Relaxed structures: Fm-3m Na2O(111) on Fm-3m ThO2(111)

7 cells of Na2O(111) on 7 of ThO2(111), with [3-2-1] along [2-31]; the film is strained by +2.4% and +2.4% in the plane and −1.5% along its normal. The learned potential PET-MAD placed the film on the substrate, for up to three pairs of terminations. DFT then relaxed up to 6 Å on each side of the interface, with the rest of the substrate held and the rest of the film rigid, and the same atoms of each slab alone.

The interface (84 Na, 126 O and 42 Th atoms), relaxed in r2SCAN+rVV10:
252
Lattice="-1.9762 10.2688 0 -7.9049 -6.8458 0 0 0 50.4" pbc="T T F"
O -5.933 -3.422 6.743
O -7.909 0.001 6.743
O -3.957 0.001 6.743
O -0.005 0.001 6.743
O -5.933 3.424 6.743
O -1.981 3.424 6.743
O -3.957 6.847 6.743
Th -7.908 -2.283 7.479
Th -3.955 -2.283 7.479
Th -5.931 1.14 7.479
Th -1.979 1.14 7.479
Th -7.908 4.563 7.479
Th -3.955 4.563 7.479
Th -1.979 7.986 7.479
O -7.906 -4.561 8.319
O -5.93 -1.138 8.319
O -1.977 -1.138 8.319
O -7.906 2.284 8.319
O -3.954 2.284 8.319
O -5.93 5.707 8.319
O -1.977 5.707 8.319
O -7.905 -2.282 9.83
O -3.952 -2.282 9.83
O -5.928 1.141 9.83
O -1.976 1.14 9.83
O -7.905 4.563 9.83
O -3.952 4.563 9.83
O -1.976 7.986 9.83
Th -7.907 -4.564 10.647
Th -5.931 -1.141 10.647
Th -1.978 -1.141 10.647
Th -7.907 2.282 10.647
Th -3.955 2.282 10.647
Th -5.931 5.705 10.647
Th -1.978 5.705 10.647
O -5.929 -3.423 11.464
O -7.905 0 11.464
O -3.952 0 11.464
O 0 0 11.464
O -5.929 3.423 11.464
O -1.976 3.423 11.464
O -3.952 6.846 11.464
O -7.905 -4.564 13.078
O -5.929 -1.141 13.078
O -1.976 -1.141 13.078
O -7.905 2.282 13.078
O -3.952 2.282 13.078
O -5.929 5.705 13.078
O -1.976 5.705 13.078
Th -5.929 -3.423 13.884
Th -7.905 0 13.884
Th -3.952 0 13.884
Th 0 0 13.884
Th -5.929 3.423 13.884
Th -1.976 3.423 13.884
Th -3.952 6.846 13.884
O -7.905 -2.282 14.691
O -3.952 -2.282 14.691
O -5.929 1.141 14.691
O -1.976 1.141 14.691
O -7.905 4.564 14.691
O -3.952 4.564 14.691
O -1.976 7.987 14.691
O -5.929 -3.423 16.305
O -7.905 0 16.305
O -3.952 0 16.305
O 0 0 16.305
O -5.929 3.423 16.305
O -1.976 3.423 16.305
O -3.952 6.846 16.305
Th -7.905 -2.282 17.112
Th -3.952 -2.282 17.112
Th -5.929 1.141 17.112
Th -1.976 1.141 17.112
Th -7.905 4.564 17.112
Th -3.952 4.564 17.112
Th -1.976 7.987 17.112
O -7.905 -4.564 17.919
O -5.929 -1.141 17.919
O -1.976 -1.141 17.919
O -7.905 2.282 17.919
O -3.952 2.282 17.919
O -5.929 5.705 17.919
O -1.976 5.705 17.919
O -7.905 -2.285 19.535
O -3.952 -2.282 19.537
O -5.926 1.14 19.532
O -1.978 1.142 19.535
O -7.905 4.566 19.532
O -3.95 4.565 19.535
O -1.978 7.985 19.532
Th -7.898 -4.564 20.336
Th -5.925 -1.147 20.348
Th -1.982 -1.141 20.35
Th -7.905 2.282 20.331
Th -3.954 2.274 20.337
Th -5.924 5.71 20.348
Th -1.981 5.71 20.337
O -5.925 -3.429 21.172
O -7.9 -0.002 21.154
O -3.958 -0.001 21.173
O -5.929 3.426 21.154
O -1.976 3.423 21.167
O -3.949 6.852 21.174
O -1.979 10.265 21.155
O -7.897 -4.602 22.71
O -5.937 -1.148 22.722
O -1.976 -1.129 22.726
O -7.903 2.281 22.689
O -3.988 2.291 22.71
O -5.918 5.698 22.722
O -1.949 5.731 22.712
Th -7.903 -6.828 23.511
Th -7.92 -0.007 23.507
Th -5.913 3.411 23.506
Th -1.975 3.422 23.513
Th -5.908 -3.449 23.563
Th -3.984 -0.007 23.569
Th -3.939 6.874 23.57
O -7.886 -2.362 24.262
O -3.952 -2.285 24.284
O -5.975 1.125 24.301
O -2.053 1.168 24.27
O -7.87 4.526 24.3
O -3.893 4.617 24.266
O -1.959 8.036 24.301
Na -7.674 -3.692 26.618
Na -3.933 -2.313 26.598
Na -6.8 0.328 26.616
Na -3.224 1.612 26.61
Na -6.752 4.143 26.626
Na -2.85 5.393 26.612
Na -2.176 9.129 26.622
O -5.412 -4.025 27.307
O -4.662 -0.17 27.29
O -3.682 7.52 27.289
O -8.473 -1.65 27.432
O -1.065 1.272 27.427
O -7.876 2.246 27.413
O -4.206 3.68 27.428
Na -6.208 -1.943 28.1
Na -2.464 -0.534 28.096
Na -9.239 0.364 28.142
Na -5.562 2.007 28.141
Na -5.086 5.793 28.098
Na -6.846 -5.905 28.152
Na -1.949 3.388 28.223
Na -5.358 -4.085 29.681
Na -4.739 -0.19 29.676
Na -7.874 2.242 29.72
Na -3.65 7.592 29.676
Na -8.43 -1.671 29.762
Na -1.111 1.256 29.759
Na -4.208 3.726 29.76
O -6.173 -1.977 30.47
O -2.506 -0.543 30.467
O -9.295 0.448 30.488
O -5.61 1.916 30.488
O -1.948 3.385 30.523
O -8.724 4.37 30.491
O -5.07 5.833 30.469
Na -3.923 -2.318 31.243
Na -7.011 0.133 31.249
Na -6.479 4.049 31.249
Na -2.232 9.398 31.249
Na -7.585 -3.789 31.261
Na -3.366 1.586 31.261
Na -2.797 5.514 31.261
Na -6.182 -1.993 32.837
Na -2.512 -0.526 32.837
Na -9.288 0.452 32.837
Na -5.618 1.919 32.837
Na -1.948 3.386 32.837
Na -8.723 4.364 32.837
Na -5.053 5.831 32.837
O -7.593 -3.786 33.603
O -3.923 -2.319 33.603
O -7.029 0.126 33.603
O -3.359 1.593 33.603
O -6.464 4.038 33.603
O -2.794 5.505 33.603
O -2.229 9.417 33.603
Na -5.335 -4.112 34.372
Na -8.441 -1.667 34.372
Na -4.771 -0.2 34.372
Na -1.1 1.267 34.372
Na -7.876 2.245 34.372
Na -4.206 3.712 34.372
Na -3.641 7.624 34.372
Na -7.594 -3.786 35.943
Na -3.924 -2.319 35.943
Na -7.029 0.126 35.943
Na -3.359 1.593 35.943
Na -6.465 4.038 35.943
Na -2.795 5.505 35.943
Na -2.23 9.416 35.943
O -5.335 -4.112 36.709
O -8.44 -1.667 36.709
O -4.77 -0.2 36.709
O -1.1 1.267 36.709
O -7.876 2.245 36.709
O -4.205 3.712 36.709
O -3.641 7.624 36.709
Na -6.182 -1.993 37.478
Na -2.512 -0.526 37.478
Na -9.288 0.452 37.478
Na -5.618 1.919 37.478
Na -1.947 3.386 37.478
Na -8.723 4.364 37.478
Na -5.053 5.831 37.478
Na -5.335 -4.112 39.049
Na -8.441 -1.667 39.049
Na -4.771 -0.2 39.049
Na -1.101 1.267 39.049
Na -7.876 2.245 39.049
Na -4.206 3.712 39.049
Na -3.642 7.623 39.049
O -6.176 -1.994 39.813
O -2.506 -0.527 39.813
O -9.281 0.451 39.813
O -5.611 1.918 39.813
O -1.941 3.385 39.813
O -8.716 4.363 39.813
O -5.046 5.83 39.813
Na -7.597 -3.789 40.571
Na -3.927 -2.322 40.571
Na -7.032 0.123 40.571
Na -3.362 1.59 40.571
Na -6.468 4.035 40.571
Na -2.797 5.502 40.571
Na -2.233 9.414 40.571
Na -6.178 -1.991 42.144
Na -2.507 -0.524 42.144
Na -9.283 0.454 42.144
Na -5.613 1.921 42.144
Na -1.943 3.388 42.144
Na -8.718 4.366 42.144
Na -5.048 5.833 42.144
O -7.593 -3.784 42.926
O -3.923 -2.317 42.926
O -7.028 0.128 42.926
O -3.358 1.595 42.926
O -6.464 4.04 42.926
O -2.793 5.507 42.926
O -2.229 9.419 42.926
Na -5.333 -4.115 43.713
Na -8.439 -1.67 43.713
Na -4.769 -0.203 43.713
Na -1.098 1.264 43.713
Na -7.874 2.242 43.713
Na -4.204 3.709 43.713
Na -3.639 7.621 43.713

The strained slab of Fm-3m Na2O(111) alone (84 Na and 42 O atoms), relaxed in r2SCAN+rVV10:
126
Lattice="-1.9762 10.2688 0 -7.9049 -6.8458 0 0 0 30.24" pbc="T T F"
Na -7.59 -3.79 6.555
Na -3.92 -2.323 6.555
Na -7.026 0.122 6.555
Na -3.356 1.589 6.555
Na -6.461 4.034 6.555
Na -2.791 5.501 6.555
Na -2.227 9.413 6.555
O -5.332 -4.116 7.338
O -8.437 -1.671 7.338
O -4.767 -0.204 7.338
O -1.097 1.263 7.338
O -7.873 2.241 7.338
O -4.203 3.708 7.338
O -3.638 7.62 7.338
Na -6.179 -1.997 8.108
Na -2.509 -0.53 8.108
Na -9.284 0.448 8.108
Na -5.614 1.915 8.108
Na -1.944 3.382 8.108
Na -8.72 4.36 8.108
Na -5.049 5.827 8.108
Na -5.332 -4.115 9.685
Na -8.438 -1.67 9.685
Na -4.767 -0.203 9.685
Na -1.097 1.264 9.685
Na -7.873 2.242 9.685
Na -4.203 3.709 9.685
Na -3.638 7.621 9.685
O -6.179 -1.996 10.457
O -2.509 -0.529 10.457
O -9.284 0.449 10.457
O -5.614 1.916 10.457
O -1.944 3.383 10.457
O -8.72 4.361 10.457
O -5.05 5.828 10.457
Na -7.59 -3.789 11.221
Na -3.92 -2.322 11.221
Na -7.026 0.123 11.221
Na -3.355 1.59 11.221
Na -6.461 4.035 11.221
Na -2.791 5.502 11.221
Na -2.226 9.414 11.221
Na -6.179 -1.996 12.798
Na -2.509 -0.529 12.798
Na -9.284 0.449 12.798
Na -5.614 1.916 12.798
Na -1.944 3.383 12.798
Na -8.72 4.361 12.798
Na -5.05 5.828 12.798
O -7.59 -3.788 13.564
O -3.92 -2.321 13.564
O -7.025 0.124 13.564
O -3.355 1.59 13.564
O -6.46 4.036 13.564
O -2.79 5.502 13.564
O -2.226 9.414 13.564
Na -5.332 -4.114 14.333
Na -8.437 -1.669 14.333
Na -4.767 -0.202 14.333
Na -1.097 1.264 14.333
Na -7.872 2.243 14.333
Na -4.202 3.709 14.333
Na -3.638 7.621 14.333
Na -7.59 -3.789 15.904
Na -3.92 -2.322 15.904
Na -7.026 0.123 15.904
Na -3.356 1.59 15.904
Na -6.461 4.035 15.904
Na -2.791 5.502 15.904
Na -2.226 9.414 15.904
O -5.331 -4.114 16.67
O -8.437 -1.669 16.67
O -4.766 -0.202 16.67
O -1.096 1.264 16.67
O -7.872 2.243 16.67
O -4.202 3.71 16.67
O -3.637 7.621 16.67
Na -6.178 -1.995 17.439
Na -2.508 -0.529 17.439
Na -9.284 0.449 17.439
Na -5.614 1.917 17.439
Na -1.944 3.384 17.439
Na -8.719 4.361 17.439
Na -5.049 5.828 17.439
Na -5.332 -4.114 19.01
Na -8.437 -1.67 19.01
Na -4.767 -0.203 19.01
Na -1.097 1.264 19.01
Na -7.873 2.242 19.01
Na -4.203 3.709 19.01
Na -3.638 7.621 19.01
O -6.172 -1.996 19.774
O -2.502 -0.529 19.774
O -9.277 0.449 19.774
O -5.607 1.916 19.774
O -1.937 3.383 19.774
O -8.713 4.361 19.774
O -5.043 5.828 19.774
Na -7.593 -3.791 20.532
Na -3.923 -2.324 20.532
Na -7.029 0.121 20.532
Na -3.358 1.588 20.532
Na -6.464 4.033 20.532
Na -2.794 5.5 20.532
Na -2.229 9.411 20.532
Na -6.174 -1.993 22.105
Na -2.504 -0.526 22.105
Na -9.279 0.451 22.105
Na -5.609 1.919 22.105
Na -1.939 3.385 22.105
Na -8.715 4.363 22.105
Na -5.045 5.83 22.105
O -7.589 -3.786 22.887
O -3.919 -2.319 22.887
O -7.025 0.126 22.887
O -3.354 1.593 22.887
O -6.46 4.037 22.887
O -2.79 5.505 22.887
O -2.225 9.416 22.887
Na -5.329 -4.117 23.674
Na -8.435 -1.672 23.674
Na -4.765 -0.205 23.674
Na -1.095 1.262 23.674
Na -7.87 2.24 23.674
Na -4.2 3.707 23.674
Na -3.636 7.619 23.674
